Relaxed structures: V7Mo2

Hydrostatic pressure was applied to V7Mo2. The atoms and the lattice relaxed at each pressure.

V7Mo2 (C2/m), relaxed in PBEsol (VASP):
{"group": "C2/m", "cell": {"a": 9.437, "b": 3.002, "c": 8.996, "beta": 108.06}, "sites": [["Mo", "4i", 0.168, 0.5, 0.2227], ["V", "2a", 0, 0, 0], ["V", "4i", 0.0046, 0, 0.336], ["V", "4i", 0.1644, 0.5, 0.557], ["V", "4i", 0.1678, 0.5, 0.8869]]}

V7Mo2 (C2/m), relaxed in optB88-vdW (SIESTA):
{"group": "C2/m", "cell": {"a": 9.543, "b": 3.038, "c": 9.104, "beta": 108.06}, "sites": [["Mo", "4i", 0.1682, 0.5, 0.2227], ["V", "2a", 0, 0, 0], ["V", "4i", 0.0049, 0, 0.3363], ["V", "4i", 0.1642, 0.5, 0.5571], ["V", "4i", 0.1677, 0.5, 0.8869]]}

V7Mo2 (C2/m), at 2 GPa, relaxed in r2SCAN (VASP):
{"group": "C2/m", "cell": {"a": 9.484, "b": 3.019, "c": 9.044, "beta": 108.1}, "sites": [["Mo", "4i", 0.1681, 0.5, 0.2226], ["V", "2a", 0, 0, 0], ["V", "4i", 0.0055, 0, 0.3361], ["V", "4i", 0.1643, 0.5, 0.5577], ["V", "4i", 0.1684, 0.5, 0.8864]]}

V7Mo2 (C2/m), at 2 GPa, relaxed in PBEsol (VASP):
{"group": "C2/m", "cell": {"a": 9.408, "b": 2.993, "c": 8.968, "beta": 108.06}, "sites": [["Mo", "4i", 0.1681, 0.5, 0.2227], ["V", "2a", 0, 0, 0], ["V", "4i", 0.0045, 0, 0.3361], ["V", "4i", 0.1643, 0.5, 0.5569], ["V", "4i", 0.1676, 0.5, 0.8869]]}

V7Mo2 (C2/m), at 2 GPa, relaxed in optB88-vdW (SIESTA):
{"group": "C2/m", "cell": {"a": 9.513, "b": 3.028, "c": 9.072, "beta": 108.03}, "sites": [["Mo", "4i", 0.1682, 0.5, 0.2227], ["V", "2a", 0, 0, 0], ["V", "4i", 0.0047, 0, 0.3363], ["V", "4i", 0.1641, 0.5, 0.5569], ["V", "4i", 0.1675, 0.5, 0.887]]}

V7Mo2 (C2/m), at 4 GPa, relaxed in r2SCAN (VASP):
{"group": "C2/m", "cell": {"a": 9.455, "b": 3.01, "c": 9.017, "beta": 108.1}, "sites": [["Mo", "4i", 0.1681, 0.5, 0.2226], ["V", "2a", 0, 0, 0], ["V", "4i", 0.0054, 0, 0.3362], ["V", "4i", 0.1642, 0.5, 0.5576], ["V", "4i", 0.1682, 0.5, 0.8865]]}

V7Mo2 (C2/m), at 4 GPa, relaxed in PBEsol (VASP):
{"group": "C2/m", "cell": {"a": 9.383, "b": 2.984, "c": 8.941, "beta": 108.09}, "sites": [["Mo", "4i", 0.1681, 0.5, 0.2228], ["V", "2a", 0, 0, 0], ["V", "4i", 0.0044, 0, 0.3361], ["V", "4i", 0.1642, 0.5, 0.5567], ["V", "4i", 0.1674, 0.5, 0.887]]}

V7Mo2 (C2/m), at 4 GPa, relaxed in optB88-vdW (SIESTA):
{"group": "C2/m", "cell": {"a": 9.485, "b": 3.018, "c": 9.043, "beta": 108.03}, "sites": [["Mo", "4i", 0.1683, 0.5, 0.2227], ["V", "2a", 0, 0, 0], ["V", "4i", 0.0046, 0, 0.3363], ["V", "4i", 0.164, 0.5, 0.5567], ["V", "4i", 0.1673, 0.5, 0.887]]}

V7Mo2 (C2/m), at 6 GPa, relaxed in r2SCAN (VASP):
{"group": "C2/m", "cell": {"a": 9.427, "b": 3.001, "c": 8.991, "beta": 108.08}, "sites": [["Mo", "4i", 0.1681, 0.5, 0.2226], ["V", "2a", 0, 0, 0], ["V", "4i", 0.0053, 0, 0.3362], ["V", "4i", 0.1642, 0.5, 0.5574], ["V", "4i", 0.168, 0.5, 0.8865]]}

V7Mo2 (C2/m), at 6 GPa, relaxed in PBEsol (VASP):
{"group": "C2/m", "cell": {"a": 9.355, "b": 2.975, "c": 8.915, "beta": 108.06}, "sites": [["Mo", "4i", 0.1682, 0.5, 0.2228], ["V", "2a", 0, 0, 0], ["V", "4i", 0.0043, 0, 0.3361], ["V", "4i", 0.1642, 0.5, 0.5565], ["V", "4i", 0.1672, 0.5, 0.8871]]}

V7Mo2 (C2/m), at 6 GPa, relaxed in optB88-vdW (SIESTA):
{"group": "C2/m", "cell": {"a": 9.454, "b": 3.01, "c": 9.014, "beta": 108.01}, "sites": [["Mo", "4i", 0.1684, 0.5, 0.2227], ["V", "2a", 0, 0, 0], ["V", "4i", 0.0045, 0, 0.3364], ["V", "4i", 0.1639, 0.5, 0.5565], ["V", "4i", 0.167, 0.5, 0.8871]]}
